Relaxed surfaces of ScZrHf2C2N2 (R3m)

Miller indices refer to the conventional cell with roughly a = 3.2 Å, c = 31.8 Å. A slab's termination, or an adsorbate's site, needn't be the most stable one. Unless it was free, the lattice is the bulk crystal's, which may come from another functional.

A (01-18) slab (8 C, 8 Hf, 8 N, 4 Sc and 4 Zr atoms), relaxed in RPBE with the first 16 atoms held:
32
Lattice="3.2802 0 0 0 13.1013 0 0 0 22.0185" pbc="T T F"
C 0 0.002 6.228
C 0 3.339 6.289
N 0 6.527 6.347
N 0 9.767 6.299
Hf 1.64 1.648 6.367
Hf 1.64 4.926 6.43
Sc 1.64 8.172 6.397
Zr 1.64 11.461 6.354
Hf 0 -0.001 8.603
C 1.64 1.679 8.633
Hf 0 3.264 8.595
N 1.64 4.925 8.612
Sc 0 6.547 8.601
N 1.64 8.138 8.568
Zr 0 9.828 8.605
C 1.64 11.443 8.589
Hf 1.64 1.625 10.904
N 0 3.292 10.92
Sc 1.64 4.903 10.902
N 0 6.508 10.944
Zr 1.64 8.204 10.902
C 0 9.812 10.95
Hf 1.64 11.46 10.906
C 0 0.032 10.952
Hf 0 0.003 13.149
Sc 0 3.282 13.108
Zr 0 6.531 13.117
N 1.64 1.663 13.19
N 1.64 4.88 13.163
Hf 0 9.833 13.179
C 1.64 8.143 13.262
C 1.64 11.496 13.305

A (01-18) slab with H added as an adsorbate (16 C, 1 H, 16 Hf, 16 N, 8 Sc and 8 Zr atoms), relaxed in RPBE with the first 32 atoms held:
65
Lattice="6.5604 0 0 0 13.1013 0 0 0 22.0185" pbc="T T F"
C 0 0.002 6.228
C 3.28 0.002 6.228
C 0 3.339 6.289
C 3.28 3.339 6.289
N 0 6.527 6.347
N 3.28 6.527 6.347
N 0 9.767 6.299
N 3.28 9.767 6.299
Hf 1.64 1.648 6.367
Hf 4.92 1.648 6.367
Hf 1.64 4.926 6.43
Hf 4.92 4.926 6.43
Sc 1.64 8.172 6.397
Sc 4.92 8.172 6.397
Zr 1.64 11.461 6.354
Zr 4.92 11.461 6.354
Hf 0 -0.001 8.603
Hf 3.28 -0.001 8.603
C 1.64 1.679 8.633
C 4.92 1.679 8.633
Hf 0 3.264 8.595
Hf 3.28 3.264 8.595
N 1.64 4.925 8.612
N 4.92 4.925 8.612
Sc 0 6.547 8.601
Sc 3.28 6.547 8.601
N 1.64 8.138 8.568
N 4.92 8.138 8.568
Zr 0 9.828 8.605
Zr 3.28 9.828 8.605
C 1.64 11.443 8.589
C 4.92 11.443 8.589
Hf 1.64 1.635 10.903
Hf 4.92 1.642 10.888
N 3.283 3.294 10.919
N 6.558 3.294 10.919
Sc 1.64 4.905 10.891
Sc 4.92 4.903 10.894
N 0.001 6.507 10.938
N 3.279 6.507 10.938
Zr 1.64 8.197 10.893
Zr 4.92 8.19 10.882
Hf 1.64 11.452 10.91
Hf 4.92 11.463 10.904
C 0.004 0.032 10.963
C 3.276 0.032 10.963
C 0.002 9.813 10.952
C 3.279 9.813 10.952
Hf 3.317 0.049 13.139
Hf 6.524 0.049 13.139
Sc 0.006 3.302 13.103
Sc 3.274 3.302 13.103
Zr 0.002 6.524 13.109
Zr 3.278 6.524 13.109
N 1.64 1.68 13.19
N 4.92 1.656 13.205
N 1.64 4.884 13.165
N 4.92 4.886 13.172
Hf 3.314 9.795 13.158
Hf 6.527 9.795 13.158
C 1.64 8.147 13.273
C 4.92 8.157 13.253
C 4.92 11.508 13.307
C 1.64 11.532 13.37
H 1.64 11.106 14.42

A (01-18) slab with H added as an adsorbate (16 C, 1 H, 16 Hf, 16 N, 8 Sc and 8 Zr atoms), relaxed in RPBE with the first 32 atoms held:
65
Lattice="6.5604 0 0 0 13.1013 0 0 0 22.0185" pbc="T T F"
C 1.64 11.486 6.217
C 4.92 11.486 6.217
N 1.64 1.657 6.321
N 4.92 1.657 6.321
C 1.64 8.132 6.258
C 4.92 8.132 6.258
Sc 0 3.275 6.406
Sc 3.28 3.275 6.406
N 1.64 4.877 6.354
N 4.92 4.877 6.354
Zr 0 6.523 6.41
Zr 3.28 6.523 6.41
Hf 0 9.824 6.355
Hf 3.28 9.824 6.355
Hf 0 13.098 6.367
Hf 3.28 13.098 6.367
C 0 0.037 8.568
C 3.28 0.037 8.568
Hf 1.64 1.621 8.605
Hf 4.92 1.621 8.605
N 0 3.283 8.589
N 3.28 3.283 8.589
Sc 1.64 4.904 8.6
Sc 4.92 4.904 8.6
N 0 6.495 8.633
N 3.28 6.495 8.633
Zr 1.64 8.186 8.596
Zr 4.92 8.186 8.596
C 0 9.801 8.612
C 3.28 9.801 8.612
Hf 1.64 11.458 8.598
Hf 4.92 11.458 8.598
Hf 0 0.001 10.911
C 1.639 1.667 10.926
C 4.922 1.667 10.926
Hf 0 3.253 10.884
Hf 3.28 3.259 10.873
N 1.639 4.912 10.936
N 4.921 4.912 10.936
Sc 0 6.558 10.881
Sc 3.28 6.559 10.883
N 1.642 8.131 10.943
N 4.919 8.131 10.943
Zr 0 9.813 10.908
Zr 3.28 9.807 10.895
Hf 3.28 13.092 10.901
C 1.637 11.451 10.959
C 4.924 11.451 10.959
Hf 1.673 1.68 13.141
Hf 4.887 1.68 13.141
Hf 1.638 4.927 13.078
Hf 4.923 4.927 13.078
Sc 1.633 8.144 13.115
Sc 4.927 8.144 13.115
C 0 3.33 13.235
C 3.28 3.321 13.217
N 0 6.522 13.165
N 3.28 6.519 13.174
N 0 9.742 13.218
N 3.28 9.773 13.231
Zr 1.675 11.409 13.157
Zr 4.885 11.409 13.157
C 0 13.073 13.347
C 3.28 13.088 13.297
H 0 0.345 14.416
